Relaxed structures from a DFT study of gaseous Pt(C2H4)(CO)2; name: dicarbonyl(ethylene)platinum

They can include metastable forms and fragments. An ion may have rearranged or come apart. Learned potentials proposed many of the starting structures.

The neutral form of Pt(C2H4)(CO)2 (4 C, 4 H, 2 O and 1 Pt atoms, singlet), relaxed in ωB97X-D3(BJ):
11
pbc="F F F"
Pt -0.534 0.343 -0.139
C 1.202 -0.857 -0.4
C 1.024 -0.573 0.981
H 0.955 -1.842 -0.782
H 1.97 -0.335 -0.961
H 0.642 -1.343 1.644
H 1.657 0.163 1.465
C -1.657 1.255 1.151
O -2.311 1.788 1.91
C -1.262 0.621 -1.914
O -1.685 0.781 -2.955

The cation of Pt(C2H4)(CO)2 (4 C, 4 H, 2 O and 1 Pt atoms, charge +1, doublet), relaxed in ωB97X-D3(BJ):
11
pbc="F F F"
Pt -0.535 0.401 0.314
C 1.19 -0.849 -0.475
C 1.314 -0.769 0.893
H 0.747 -1.725 -0.937
H 1.769 -0.195 -1.119
H 0.931 -1.559 1.533
H 1.959 -0.024 1.35
C -1.982 1.471 1.111
O -2.83 2.088 1.506
C -1.117 0.542 -1.553
O -1.446 0.618 -2.622

The anion of Pt(C2H4)(CO)2 (4 C, 4 H, 2 O and 1 Pt atoms, charge -1, doublet), relaxed in ωB97X-D3(BJ):
11
pbc="F F F"
Pt -0.026 0.005 -0.687
C 0.674 -0.366 1.283
C -0.57 0.344 1.337
H 1.594 0.161 1.518
H 0.691 -1.422 1.541
H -0.566 1.395 1.612
H -1.469 -0.188 1.634
C -1.437 0.815 -1.69
O -2.316 1.318 -2.264
C 1.298 -0.786 -1.815
O 2.126 -1.277 -2.47

The neutral form of Pt(C2H4)(CO) (3 C, 4 H, 1 O and 1 Pt atoms, singlet), relaxed in ωB97X-D3(BJ):
9
pbc="F F F"
Pt 0.504 -0.211 -0.807
C -0.862 -0.922 0.703
C -0.549 0.403 0.971
H -0.369 -1.722 1.247
H -1.797 -1.177 0.213
H 0.199 0.661 1.712
H -1.221 1.204 0.683
C 1.69 0.612 -2.01
O 2.405 1.152 -2.712

The cation of Pt(C2H4)(CO) (3 C, 4 H, 1 O and 1 Pt atoms, charge +1, doublet), relaxed in ωB97X-D3(BJ):
9
pbc="F F F"
Pt 0.564 0.217 -0.685
C -0.802 -0.931 0.685
C -0.714 0.348 1.161
H -0.173 -1.72 1.088
H -1.627 -1.233 0.045
H -0.014 0.602 1.953
H -1.468 1.089 0.911
C 1.773 0.681 -2.158
O 2.461 0.946 -3

The anion of Pt(C2H4)(CO) (3 C, 4 H, 1 O and 1 Pt atoms, charge -1, doublet), relaxed in ωB97X-D3(BJ):
9
pbc="F F F"
Pt -0.892 -0.149 -0.108
C 1.128 0.432 -0.53
C 1.044 -0.074 0.807
H 1.213 1.503 -0.698
H 1.569 -0.18 -1.313
H 1.067 0.615 1.648
H 1.423 -1.068 1.034
C -2.702 -0.445 -0.346
O -3.849 -0.633 -0.495
